Relaxed point defects in ZnBeSe2 (Pmn21)

Each is one defect in a periodic cell, named by the atoms that it adds and removes. Nearby atoms may have rearranged, and its site needn't be the most stable one. Unless it was free, the lattice is the bulk crystal's, which may come from another functional.

One Se vacancy (Be24Se47Zn24, charge +2), relaxed in r2SCAN:
95
Lattice="-7.6068 0 6.2836 7.6068 0 6.2836 0 19.9491 0" pbc="T T T"
Zn 0 7.324 0.01
Se -1.955 4.197 2.218
Se 1.956 4.197 2.218
Se 0 13.843 2.239
Se -1.901 10.363 2.256
Se 1.9 10.362 2.256
Se -1.894 16.885 2.419
Se 1.891 16.882 2.42
Se 0.001 7.277 2.466
Be -1.929 6.273 3.132
Be 1.93 6.272 3.132
Be -0.001 9.431 3.112
Zn -3.817 3.022 3.213
Zn 3.816 3.022 3.213
Zn -1.905 12.629 3.151
Zn 1.905 12.629 3.151
Be -0.002 15.844 3.16
Zn 0 3.548 3.315
Zn -2.281 19.025 3.281
Zn 2.28 19.025 3.282
Se -5.705 6.095 5.383
Se -1.902 6.094 5.385
Se 1.901 6.095 5.385
Se 5.705 6.095 5.382
Se -3.803 9.591 5.396
Se 0 9.588 5.396
Se 3.803 9.59 5.396
Se -3.795 15.771 5.366
Se 0 15.774 5.384
Se 3.795 15.771 5.367
Se -3.796 2.993 5.621
Se 0 2.996 5.608
Se 3.796 2.992 5.619
Se -5.707 12.666 5.602
Se -1.9 12.667 5.601
Se 1.9 12.666 5.602
Se 5.707 12.668 5.602
Se -5.672 19.29 5.602
Se -1.889 19.288 5.583
Se 1.887 19.288 5.584
Se 5.671 19.291 5.602
Zn -3.785 0.669 6.296
Zn -0.001 0.661 6.265
Zn 3.783 0.669 6.296
Be -5.683 4.075 6.255
Be -1.914 4.076 6.29
Be 1.914 4.076 6.29
Be 5.682 4.075 6.256
Zn -3.806 7.331 6.292
Zn -0.001 7.328 6.296
Zn 3.806 7.331 6.293
Be -5.706 10.524 6.253
Be -1.9 10.525 6.253
Be 1.9 10.524 6.253
Be 5.705 10.524 6.253
Be -3.802 13.705 6.266
Be 0 13.708 6.272
Be 3.801 13.705 6.266
Zn -5.708 16.916 6.268
Zn -1.9 16.915 6.33
Zn 1.9 16.914 6.331
Zn 5.707 16.917 6.268
Se -1.905 4.17 8.531
Se 1.902 4.17 8.531
Se -1.894 10.368 8.54
Se 1.895 10.369 8.54
Se -3.795 13.837 8.515
Se 3.795 13.835 8.515
Se -0.001 13.868 8.519
Se -3.861 0.69 8.71
Se -0.001 0.654 8.706
Se 3.86 0.689 8.71
Se -3.789 7.298 8.745
Se -0.001 7.276 8.748
Se 3.788 7.298 8.746
Se -1.911 16.965 8.751
Se 1.913 16.966 8.752
Zn -0.001 3.013 9.446
Be -1.899 6.24 9.418
Be 1.898 6.24 9.418
Be -3.798 9.444 9.393
Be 0.001 9.426 9.393
Be 3.798 9.444 9.393
Zn -1.889 12.635 9.434
Zn 1.889 12.636 9.434
Be -3.787 15.847 9.406
Be 3.787 15.845 9.406
Be 0.001 15.894 9.406
Zn -1.927 19.305 9.433
Zn 1.925 19.305 9.433
Se -0.001 15.767 11.647
Se 0 9.587 11.681
Se -0.001 3.014 11.915
Zn -0.001 0.659 12.036
Be 0 13.707 12.552

One Se vacancy (Be24Se47Zn24, charge -2), relaxed in r2SCAN:
95
Lattice="-7.6068 0 6.2836 7.6068 0 6.2836 0 19.9491 0" pbc="T T T"
Zn -0.001 0.775 1.098
Se -1.909 4.181 2.185
Se 1.913 4.184 2.186
Se -1.912 10.368 2.23
Se 1.912 10.367 2.235
Se -0.003 13.823 2.252
Se 0 7.282 2.41
Se -1.911 16.888 2.487
Se 1.908 16.891 2.489
Zn 0.004 2.612 2.694
Zn -3.76 2.889 3.114
Zn 3.763 2.89 3.115
Be -1.902 6.183 3.071
Be 1.902 6.185 3.071
Be -0.002 9.411 3.066
Zn -1.925 12.656 3.138
Zn 1.923 12.658 3.135
Be -0.001 15.883 3.134
Zn -1.23 19.27 3.099
Zn 1.224 19.279 3.101
Be -3.813 15.94 3.165
Be 3.81 15.941 3.165
Se -5.697 6.09 5.314
Se -1.9 6.061 5.329
Se 1.9 6.061 5.329
Se 5.697 6.09 5.314
Se 0 2.906 5.385
Se -3.802 9.587 5.372
Se 0 9.579 5.365
Se 3.797 9.588 5.372
Se -3.808 15.825 5.421
Se 0 15.82 5.416
Se 3.806 15.826 5.421
Se -1.902 19.346 5.542
Se 1.902 19.347 5.542
Se -3.817 2.949 5.567
Se 3.819 2.949 5.568
Se -5.705 12.689 5.597
Se -1.902 12.696 5.603
Se 1.9 12.693 5.6
Se 5.703 12.692 5.601
Se -5.868 19.42 5.772
Se 5.866 19.418 5.77
Be 1.874 3.95 6.162
Be -5.729 4.031 6.227
Be -1.873 3.95 6.162
Be 5.731 4.03 6.227
Zn -3.8 7.275 6.234
Zn 0 7.265 6.231
Zn 3.8 7.275 6.234
Be -5.705 10.541 6.223
Be -1.899 10.544 6.216
Be 1.897 10.544 6.222
Be 5.703 10.541 6.218
Be -3.805 13.781 6.284
Be 0 13.786 6.283
Be 3.801 13.782 6.284
Zn -1.899 17.072 6.347
Zn 1.898 17.072 6.347
Zn -3.827 0.592 6.387
Zn 0 0.645 6.358
Zn 3.827 0.592 6.386
Zn -5.707 17.07 6.352
Zn 5.705 17.069 6.35
Se -1.912 4.106 8.444
Se 1.914 4.105 8.443
Se -1.893 10.369 8.513
Se 1.892 10.367 8.519
Se -3.773 13.871 8.543
Se -0.002 13.918 8.538
Se 3.773 13.87 8.542
Se 0 7.246 8.693
Se -3.798 7.28 8.694
Se 3.799 7.28 8.693
Se -4.03 0.538 8.807
Se 4.031 0.535 8.805
Se 0 0.653 8.76
Se -1.91 17.045 8.804
Se 1.909 17.045 8.804
Be -1.913 6.152 9.337
Be 1.913 6.152 9.337
Be -3.792 9.406 9.359
Be -0.002 9.388 9.353
Be 3.794 9.406 9.359
Zn -1.878 12.657 9.421
Zn 1.876 12.658 9.418
Zn 0 2.996 9.47
Be -0.001 15.993 9.452
Zn -1.969 19.436 9.622
Zn 1.968 19.436 9.622
Se 0.001 9.583 11.649
Se 0 15.817 11.693
Se 0.001 3.005 11.849
Zn 0.001 7.27 12.513
Be 0 13.774 12.557

One Se vacancy (Be24Se47Zn24, charge +1, atomic moments summing to 0.4 μB), relaxed in r2SCAN:
95
Lattice="-7.6068 0 6.2836 7.6068 0 6.2836 0 19.9491 0" pbc="T T T"
Zn 0 7.306 0.01
Se -1.951 4.172 2.237
Se 1.95 4.172 2.237
Se -0.001 13.84 2.224
Se -1.905 10.368 2.256
Se 1.904 10.368 2.256
Se -1.869 16.953 2.447
Se 1.868 16.953 2.447
Se 0 7.273 2.47
Be -1.924 6.244 3.138
Be 1.924 6.244 3.138
Be 0 9.43 3.109
Zn -1.911 12.653 3.138
Zn 1.91 12.653 3.138
Be 0 15.866 3.117
Zn -1.605 19.294 3.09
Zn 1.604 19.294 3.091
Zn -3.806 2.909 3.188
Zn 3.806 2.909 3.188
Zn -0.001 3.428 3.315
Se -5.71 6.074 5.386
Se -1.903 6.08 5.392
Se 1.902 6.08 5.392
Se 5.71 6.074 5.386
Se -3.804 9.577 5.4
Se 0 9.579 5.399
Se 3.803 9.577 5.4
Se -3.792 15.797 5.367
Se 0 15.785 5.368
Se 3.791 15.797 5.367
Se -1.875 19.322 5.512
Se 1.874 19.322 5.512
Se -3.798 2.98 5.615
Se 0 2.954 5.628
Se 3.797 2.98 5.616
Se -5.701 12.671 5.592
Se -1.903 12.673 5.595
Se 1.902 12.673 5.595
Se 5.701 12.671 5.592
Se -5.67 19.28 5.614
Se 5.669 19.28 5.614
Be -5.704 10.529 6.248
Be -1.902 10.531 6.249
Be 1.901 10.531 6.249
Be 5.703 10.529 6.248
Zn -3.762 0.649 6.312
Zn 3.761 0.649 6.312
Be -5.69 4.044 6.272
Be -1.907 4.044 6.293
Be 1.907 4.044 6.293
Be 5.689 4.044 6.272
Zn -3.81 7.304 6.291
Zn -0.001 7.309 6.297
Zn 3.809 7.304 6.291
Be -3.8 13.738 6.258
Be 0 13.734 6.261
Be 3.8 13.737 6.258
Zn -5.713 16.913 6.31
Zn 5.712 16.913 6.31
Zn -1.889 16.986 6.293
Zn 1.889 16.986 6.293
Zn 0 0.594 6.357
Se -1.911 4.131 8.546
Se 1.911 4.131 8.546
Se -1.9 10.373 8.539
Se 1.899 10.374 8.539
Se -3.803 13.88 8.511
Se 0 13.882 8.509
Se 3.802 13.88 8.511
Se -3.97 0.6 8.721
Se 3.97 0.6 8.721
Se 3.789 7.281 8.75
Se -1.913 16.989 8.727
Se 1.913 16.989 8.727
Se -0.001 0.624 8.764
Se -3.79 7.282 8.75
Se -0.001 7.267 8.752
Be -1.9 6.204 9.418
Be 1.899 6.204 9.418
Be -3.799 9.432 9.392
Be 0 9.425 9.392
Be 3.799 9.432 9.392
Zn -1.9 12.66 9.418
Zn 1.899 12.66 9.418
Be -3.803 15.919 9.406
Be 0 15.926 9.389
Be 3.802 15.919 9.406
Zn 0 2.962 9.478
Zn -1.985 19.31 9.461
Zn 1.984 19.31 9.461
Se 0 15.777 11.632
Se -0.001 9.578 11.684
Se 0 2.964 11.958
Zn 0 0.596 12.339
Be 0 13.722 12.536

One Se vacancy (Be24Se47Zn24, charge -1, atomic moments summing to 0.6 μB), relaxed in r2SCAN:
95
Lattice="-7.6068 0 6.2836 7.6068 0 6.2836 0 19.9491 0" pbc="T T T"
Zn 0 0.717 0.945
Se -1.9 4.13 2.206
Se 1.901 4.131 2.206
Se -1.909 10.37 2.243
Se 1.908 10.371 2.24
Se 0 13.849 2.245
Se 0 7.264 2.424
Se -1.878 16.962 2.483
Se 1.876 16.962 2.483
Zn 0 2.638 2.837
Zn -1.323 19.386 3.034
Zn 1.322 19.387 3.033
Be -1.892 6.167 3.091
Be 1.892 6.168 3.091
Be 0.001 9.408 3.076
Zn -1.918 12.663 3.14
Zn 1.916 12.663 3.141
Be -0.001 15.902 3.135
Be -3.799 15.97 3.157
Be 3.798 15.971 3.157
Se -5.705 6.066 5.335
Se -1.898 6.057 5.346
Se 1.898 6.056 5.346
Se 5.705 6.066 5.335
Se 0 2.9 5.421
Se -3.801 9.575 5.373
Se -0.001 9.583 5.373
Se 3.802 9.575 5.373
Se -3.807 15.84 5.409
Se -0.001 15.814 5.408
Se 3.805 15.84 5.409
Se -1.874 19.35 5.491
Se 1.874 19.35 5.491
Se -3.813 2.951 5.571
Se 3.813 2.951 5.571
Se -5.701 12.689 5.604
Se -1.905 12.689 5.606
Se 1.904 12.69 5.607
Se 5.699 12.689 5.602
Se -5.841 19.417 5.745
Se 5.84 19.417 5.745
Be -1.879 3.964 6.181
Be 1.879 3.963 6.181
Zn -3.804 7.274 6.246
Zn 0 7.281 6.244
Zn 3.804 7.274 6.246
Be -5.701 10.536 6.227
Be -1.905 10.537 6.23
Be 1.904 10.537 6.228
Be 5.701 10.536 6.23
Zn -3.797 0.601 6.341
Zn 3.796 0.601 6.34
Be -5.718 4.015 6.25
Be 5.718 4.015 6.25
Be -3.803 13.785 6.277
Be -0.001 13.773 6.279
Be 3.803 13.785 6.277
Zn -5.711 17.058 6.339
Zn -1.893 17.063 6.324
Zn 1.891 17.063 6.324
Zn 5.709 17.058 6.338
Zn 0 0.64 6.368
Se -1.887 4.096 8.468
Se 1.887 4.096 8.467
Se -1.898 10.376 8.528
Se 1.898 10.377 8.525
Se -3.797 13.903 8.536
Se 0 13.907 8.532
Se 3.794 13.903 8.536
Se 0 7.249 8.706
Se -3.804 7.253 8.709
Se 3.804 7.253 8.709
Se -3.988 0.552 8.767
Se 0 0.636 8.759
Se 3.988 0.551 8.767
Se -1.909 17.041 8.78
Se 1.908 17.041 8.78
Zn -3.812 2.896 9.403
Zn 3.812 2.896 9.403
Be -1.905 6.152 9.356
Be 1.905 6.152 9.356
Be -3.799 9.4 9.36
Be 0 9.399 9.362
Be 3.798 9.4 9.36
Zn -1.899 12.672 9.422
Zn 1.898 12.672 9.423
Be -0.001 15.975 9.439
Zn 0 2.946 9.514
Zn -1.954 19.389 9.594
Zn 1.953 19.389 9.594
Se -0.001 9.583 11.657
Se -0.001 15.822 11.682
Se 0 2.927 11.938
Zn 0 7.28 12.525
Be -0.001 13.769 12.551

One Se vacancy (Be24Se47Zn24, charge -3, atomic moments summing to 0.5 μB), loosely relaxed in r2SCAN:
95
Lattice="-7.6068 0 6.2836 7.6068 0 6.2836 0 19.9491 0" pbc="T T T"
Zn 0.002 0.674 1.294
Se -1.911 4.192 2.189
Se 1.911 4.193 2.189
Se -1.909 10.371 2.23
Se 1.909 10.372 2.227
Se 0 13.82 2.247
Se 0 7.285 2.407
Se -1.916 16.877 2.506
Se 1.915 16.873 2.505
Zn -0.001 2.566 2.739
Zn -1.29 19.369 3.029
Zn 1.288 19.36 3.025
Be -1.909 6.181 3.062
Be 1.908 6.181 3.062
Be 0.001 9.406 3.062
Zn -1.924 12.662 3.132
Zn 1.922 12.661 3.134
Be -0.001 15.889 3.138
Be -3.814 15.937 3.162
Be 3.815 15.936 3.162
Se -5.695 6.087 5.313
Se -1.903 6.065 5.324
Se 1.903 6.065 5.324
Se 5.695 6.087 5.313
Se -0.001 2.918 5.414
Se -3.8 9.584 5.362
Se -0.001 9.578 5.363
Se 3.801 9.584 5.362
Se -3.811 15.824 5.421
Se 0 15.82 5.419
Se 3.81 15.824 5.421
Se -1.901 19.344 5.507
Se 1.9 19.343 5.504
Se -3.817 2.947 5.564
Se 3.817 2.947 5.564
Se -5.706 12.686 5.602
Se -1.901 12.688 5.6
Se 1.9 12.689 5.602
Se 5.705 12.685 5.601
Se -5.878 19.415 5.777
Se 5.878 19.415 5.779
Be -1.878 3.946 6.168
Be 1.878 3.945 6.168
Be -5.733 4.013 6.236
Be 5.733 4.013 6.235
Zn -3.801 7.269 6.235
Zn 0 7.255 6.225
Zn 3.801 7.269 6.235
Be -5.703 10.539 6.215
Be -1.901 10.542 6.216
Be 1.9 10.542 6.214
Be 5.702 10.54 6.218
Zn 0 0.633 6.344
Be -3.802 13.788 6.278
Be -0.001 13.792 6.278
Be 3.802 13.788 6.278
Zn -1.902 17.09 6.343
Zn 1.902 17.09 6.343
Zn -3.826 0.57 6.386
Zn 3.825 0.571 6.384
Zn -5.703 17.088 6.371
Zn 5.703 17.089 6.372
Se -1.9 4.12 8.446
Se 1.899 4.121 8.445
Se -1.888 10.37 8.514
Se 1.887 10.372 8.511
Se -3.774 13.857 8.536
Se 0 13.908 8.533
Se 3.772 13.857 8.536
Se 0 0.658 8.74
Se -3.792 7.289 8.696
Se 0 7.255 8.688
Se 3.791 7.289 8.696
Se -3.926 0.552 8.802
Se 3.925 0.553 8.8
Se -1.905 17.035 8.801
Se 1.905 17.035 8.8
Be -1.908 6.15 9.335
Be 1.907 6.151 9.335
Be -3.792 9.41 9.347
Be 0.001 9.386 9.35
Be 3.79 9.411 9.347
Zn -3.834 2.89 9.387
Zn 3.833 2.891 9.387
Zn -1.876 12.66 9.419
Zn 1.875 12.66 9.42
Be 0 15.991 9.45
Zn 0 2.98 9.488
Zn -1.932 19.448 9.647
Zn 1.933 19.448 9.646
Se -0.001 9.58 11.648
Se -0.001 15.822 11.697
Se 0 2.989 11.867
Zn 0 7.257 12.508
Be -0.001 13.785 12.553

One Zn vacancy (Be24Se48Zn23, charge -2), relaxed in r2SCAN:
95
Lattice="-7.6068 0 6.2836 7.6068 0 6.2836 0 19.9491 0" pbc="T T T"
Se -0.001 0.641 2.235
Se -1.893 4.142 2.246
Se 1.891 4.14 2.245
Se 0.002 13.877 2.234
Se -1.902 10.372 2.25
Se 1.9 10.37 2.25
Se 0 7.268 2.453
Se -1.904 16.986 2.458
Se 1.903 16.985 2.459
Be -1.899 6.166 3.118
Be 1.898 6.164 3.118
Be -0.002 9.403 3.096
Zn -1.9 12.669 3.131
Zn 1.901 12.668 3.131
Be -3.793 15.953 3.135
Be -0.001 15.956 3.117
Be 3.794 15.954 3.135
Zn -0.002 2.829 3.154
Zn -3.799 2.93 3.172
Zn 3.798 2.93 3.171
Zn -1.81 19.395 3.154
Zn 1.809 19.395 3.154
Se -5.7 6.076 5.374
Se -1.905 6.062 5.378
Se 1.903 6.062 5.378
Se 5.699 6.075 5.374
Se -3.799 9.576 5.393
Se 0 9.567 5.395
Se 3.798 9.576 5.393
Se -3.802 15.801 5.386
Se 0 15.808 5.381
Se 3.801 15.801 5.385
Se -3.816 2.956 5.607
Se -0.001 2.97 5.6
Se 3.813 2.956 5.606
Se -5.704 12.676 5.598
Se -1.899 12.677 5.598
Se 1.899 12.678 5.597
Se 5.704 12.675 5.598
Se -1.915 19.323 5.567
Se 1.911 19.323 5.567
Se -5.877 19.366 5.639
Se 5.875 19.366 5.637
Be -5.704 10.535 6.236
Be -1.9 10.535 6.237
Be 1.899 10.536 6.237
Be 5.703 10.534 6.236
Zn -3.912 0.553 6.29
Zn -0.002 0.627 6.335
Zn 3.908 0.552 6.29
Be -5.771 3.988 6.256
Be -1.915 3.986 6.277
Be 1.913 3.987 6.277
Be 5.769 3.988 6.257
Zn -3.806 7.272 6.274
Zn -0.001 7.26 6.277
Zn 3.805 7.272 6.274
Be -3.804 13.77 6.261
Be 0 13.772 6.261
Be 3.805 13.77 6.26
Zn -1.904 17.029 6.317
Zn 1.905 17.028 6.317
Zn -5.69 17.101 6.277
Zn 5.688 17.101 6.277
Se -1.897 4.143 8.525
Se 1.896 4.142 8.525
Se -1.901 10.371 8.535
Se 1.902 10.371 8.534
Se -3.805 13.879 8.52
Se 0 13.876 8.52
Se 3.804 13.878 8.52
Se -3.794 0.621 8.716
Se 3.793 0.621 8.716
Se -0.002 0.653 8.718
Se -3.807 7.271 8.738
Se -0.002 7.269 8.738
Se 3.805 7.269 8.738
Se -1.901 16.984 8.75
Se 1.902 16.983 8.75
Be -1.906 6.176 9.403
Be 1.903 6.175 9.403
Be -3.805 9.407 9.38
Be 0 9.406 9.382
Be 3.805 9.405 9.38
Zn -1.904 12.668 9.418
Zn 1.903 12.668 9.418
Be 0 15.943 9.432
Zn -0.001 2.957 9.557
Zn -1.903 19.341 9.573
Zn 1.9 19.341 9.573
Se 0 9.576 11.677
Se -0.001 15.804 11.674
Se -0.001 2.941 11.927
Zn -0.001 7.265 12.549
Be 0 13.778 12.539

One Zn vacancy (Be24Se48Zn23, charge -1, atomic moments summing to 0.7 μB), relaxed in r2SCAN:
95
Lattice="-7.6068 0 6.2836 7.6068 0 6.2836 0 19.9491 0" pbc="T T T"
Se -0.001 0.633 2.243
Se -1.897 4.144 2.243
Se 1.896 4.146 2.243
Se -0.001 13.878 2.237
Se -1.901 10.37 2.254
Se 1.902 10.372 2.254
Se -0.002 7.265 2.456
Se -1.903 16.982 2.458
Se 1.902 16.983 2.458
Zn 0 2.864 3.129
Be -1.901 6.176 3.126
Be 1.898 6.178 3.126
Be 0.001 9.406 3.098
Zn -1.902 12.663 3.136
Zn 1.901 12.664 3.136
Be 0 15.943 3.123
Zn -1.843 19.368 3.13
Zn 1.841 19.369 3.129
Zn -3.802 2.962 3.178
Zn 3.801 2.962 3.178
Se -5.702 6.076 5.377
Se -1.902 6.058 5.385
Se 1.901 6.057 5.384
Se 5.7 6.077 5.378
Se -3.802 9.577 5.394
Se -0.001 9.575 5.393
Se 3.802 9.577 5.394
Se -3.806 15.809 5.384
Se -0.001 15.814 5.386
Se 3.806 15.809 5.384
Se -1.935 19.333 5.549
Se 1.934 19.333 5.548
Se -3.823 2.962 5.611
Se -0.001 2.957 5.58
Se 3.821 2.963 5.611
Se -5.702 12.677 5.6
Se -1.901 12.681 5.6
Se 1.901 12.679 5.6
Se 5.701 12.678 5.601
Se -5.889 19.347 5.635
Se 5.887 19.347 5.634
Be -5.705 10.532 6.241
Be -1.903 10.532 6.242
Be 1.902 10.531 6.242
Be 5.705 10.533 6.241
Zn -3.921 0.589 6.297
Zn 0 0.626 6.321
Zn 3.919 0.589 6.297
Be -5.776 4.002 6.259
Be -1.91 3.988 6.273
Be 1.907 3.988 6.273
Be 5.774 4.002 6.258
Zn -3.805 7.279 6.278
Zn 0 7.275 6.279
Zn 3.803 7.28 6.278
Be -3.805 13.764 6.265
Be 0 13.764 6.262
Be 3.804 13.765 6.265
Zn -1.905 17.025 6.309
Zn 1.905 17.024 6.309
Zn -5.704 17.055 6.285
Zn 5.704 17.056 6.285
Se -1.89 4.14 8.525
Se 1.888 4.14 8.526
Se -1.905 10.372 8.538
Se 1.902 10.372 8.538
Se -3.802 13.882 8.523
Se 0 13.879 8.519
Se 3.803 13.883 8.523
Se -3.782 0.634 8.724
Se 3.781 0.635 8.724
Se -0.001 0.654 8.712
Se -3.806 7.264 8.741
Se 0 7.268 8.74
Se 3.804 7.266 8.741
Se -1.901 16.987 8.748
Se 1.9 16.987 8.747
Be -1.903 6.184 9.406
Be 1.902 6.184 9.406
Be -3.806 9.406 9.383
Be -0.002 9.41 9.382
Be 3.804 9.407 9.383
Zn -1.902 12.663 9.422
Zn 1.902 12.663 9.422
Be -3.809 15.944 9.416
Be 0 15.932 9.425
Be 3.808 15.945 9.416
Zn -1.886 19.324 9.546
Zn 1.885 19.324 9.547
Zn -0.001 2.963 9.558
Se -0.001 9.578 11.675
Se -0.001 15.79 11.669
Se -0.001 2.923 11.939
Be 0 13.757 12.544
Zn -0.001 7.279 12.553

One Be vacancy (Be23Se48Zn24, charge -2), loosely relaxed in r2SCAN:
95
Lattice="-7.6068 0 6.2836 7.6068 0 6.2836 0 19.9491 0" pbc="T T T"
Zn 0 0.601 0.05
Be 0 13.723 0.016
Se -1.895 4.151 2.24
Se 1.894 4.15 2.24
Se -1.91 10.375 2.246
Se 1.91 10.376 2.249
Se 0.001 13.896 2.187
Se 0.001 0.61 2.454
Se 0 7.279 2.454
Se -1.968 16.971 2.472
Se 1.967 16.971 2.467
Be -1.898 6.199 3.115
Be 1.897 6.199 3.115
Be 0 9.442 3.082
Zn -1.829 12.728 3.102
Zn 1.831 12.73 3.102
Zn -1.948 19.232 3.141
Zn 1.948 19.232 3.142
Zn 0 2.909 3.171
Zn -3.809 2.968 3.178
Zn 3.809 2.968 3.178
Se -5.706 6.079 5.376
Se -1.9 6.079 5.375
Se 1.901 6.08 5.374
Se 5.705 6.078 5.376
Se -3.801 9.573 5.385
Se 0.001 9.582 5.384
Se 3.8 9.573 5.384
Se -3.796 15.8 5.368
Se -0.001 15.763 5.353
Se 3.798 15.8 5.368
Se -3.802 2.976 5.613
Se 0 2.967 5.609
Se 3.801 2.977 5.612
Se -5.692 12.664 5.59
Se -1.895 12.679 5.594
Se 1.896 12.679 5.593
Se 5.692 12.665 5.59
Se -5.709 19.299 5.569
Se -1.911 19.281 5.569
Se 1.909 19.282 5.571
Se 5.71 19.3 5.565
Be -5.697 10.548 6.245
Be 5.697 10.548 6.243
Be -1.902 10.563 6.229
Be 1.903 10.563 6.232
Zn -3.799 0.596 6.311
Zn -0.002 0.583 6.278
Zn 3.799 0.596 6.311
Be -5.704 4.026 6.272
Be -1.898 4.026 6.268
Be 1.898 4.027 6.268
Be 5.705 4.025 6.272
Zn -3.802 7.303 6.273
Zn 0 7.311 6.269
Zn 3.803 7.303 6.272
Be -3.793 13.762 6.252
Be 0 13.818 6.294
Be 3.793 13.762 6.253
Zn -1.826 16.904 6.323
Zn 1.825 16.904 6.321
Zn -5.671 16.95 6.387
Zn 5.671 16.952 6.389
Se -1.893 4.162 8.521
Se 1.893 4.161 8.521
Se -1.902 10.377 8.526
Se 1.902 10.376 8.529
Se -3.802 13.878 8.506
Se 3.803 13.875 8.507
Se 0 13.859 8.554
Se -0.001 0.649 8.699
Se -3.796 0.679 8.718
Se 3.795 0.678 8.719
Se -3.803 7.271 8.74
Se 0.001 7.283 8.737
Se 3.803 7.272 8.739
Se -1.869 16.973 8.764
Se 1.87 16.975 8.762
Be -1.898 6.206 9.4
Be 1.899 6.205 9.4
Be -3.806 9.432 9.369
Be -0.001 9.44 9.374
Be 3.808 9.433 9.369
Zn -1.922 12.684 9.427
Zn 1.922 12.684 9.426
Be -3.804 15.974 9.388
Be 3.803 15.972 9.387
Zn -1.906 19.3 9.446
Zn 1.905 19.301 9.449
Zn 0 2.938 9.459
Be 0.002 15.924 9.46
Se 0.001 9.581 11.672
Se -0.001 15.802 11.688
Se 0 2.971 11.895
Zn 0 7.307 12.556

One Be vacancy (Be23Se48Zn24, charge -1, atomic moments summing to 0.7 μB), loosely relaxed in r2SCAN:
95
Lattice="-7.6068 0 6.2836 7.6068 0 6.2836 0 19.9491 0" pbc="T T T"
Zn 0 0.622 0.041
Be 0 13.716 0.001
Se -1.895 4.151 2.243
Se 1.895 4.151 2.243
Se -1.902 10.384 2.247
Se 1.903 10.384 2.247
Se 0.001 13.895 2.188
Se 0 0.603 2.447
Se 0 7.279 2.451
Se -1.982 16.961 2.466
Se 1.982 16.96 2.464
Be -1.899 6.204 3.117
Be 1.9 6.204 3.117
Be 0.001 9.435 3.089
Zn -1.855 12.72 3.106
Zn 1.855 12.72 3.106
Zn 0 2.918 3.168
Zn -3.805 2.966 3.177
Zn 3.805 2.966 3.176
Zn -1.935 19.243 3.158
Zn 1.935 19.242 3.158
Se -5.706 6.073 5.375
Se -1.9 6.073 5.374
Se 1.9 6.073 5.375
Se 5.705 6.073 5.375
Se -3.801 9.578 5.391
Se 0 9.582 5.388
Se 3.802 9.579 5.391
Se -3.81 15.797 5.377
Se 0 15.79 5.377
Se 3.811 15.797 5.376
Se -3.803 2.979 5.608
Se 0 2.968 5.604
Se 3.803 2.979 5.608
Se -5.694 12.67 5.586
Se -1.897 12.68 5.586
Se 1.898 12.681 5.587
Se 5.694 12.669 5.585
Se -5.707 19.296 5.582
Se -1.911 19.294 5.581
Se 1.91 19.294 5.582
Se 5.707 19.296 5.581
Be -5.702 10.544 6.241
Be 5.702 10.544 6.242
Be -1.9 10.554 6.234
Be 1.901 10.554 6.233
Zn -3.803 0.622 6.313
Zn -0.001 0.606 6.295
Zn 3.803 0.622 6.313
Be -5.705 4.026 6.277
Be -1.898 4.025 6.273
Be 1.898 4.025 6.273
Be 5.705 4.026 6.277
Zn -3.802 7.297 6.27
Zn 0 7.301 6.269
Zn 3.802 7.297 6.27
Be -3.794 13.75 6.253
Be 3.794 13.75 6.254
Be 0 13.791 6.271
Zn -1.858 16.933 6.306
Zn 1.858 16.932 6.305
Zn -5.691 16.959 6.367
Zn 5.691 16.96 6.368
Se -1.899 4.16 8.524
Se 1.898 4.16 8.524
Se -1.903 10.371 8.529
Se 1.903 10.372 8.528
Se -3.79 13.877 8.509
Se 0 13.869 8.535
Se 3.79 13.876 8.509
Se 0 0.648 8.715
Se -3.796 0.655 8.723
Se 3.794 0.655 8.723
Se -3.805 7.28 8.735
Se 0 7.281 8.735
Se 3.805 7.28 8.734
Se -1.867 16.975 8.747
Se 1.867 16.976 8.746
Be -1.901 6.209 9.401
Be 1.902 6.209 9.401
Be -3.809 9.434 9.377
Be 0 9.432 9.378
Be 3.809 9.434 9.378
Zn -1.91 12.666 9.42
Zn 1.91 12.666 9.42
Be 0.001 15.92 9.443
Be -3.786 15.956 9.389
Be 3.785 15.955 9.389
Zn 0 2.958 9.46
Zn -1.899 19.3 9.454
Zn 1.898 19.3 9.455
Se 0 9.581 11.675
Se -0.001 15.792 11.681
Se 0 2.974 11.891
Zn 0 7.298 12.554
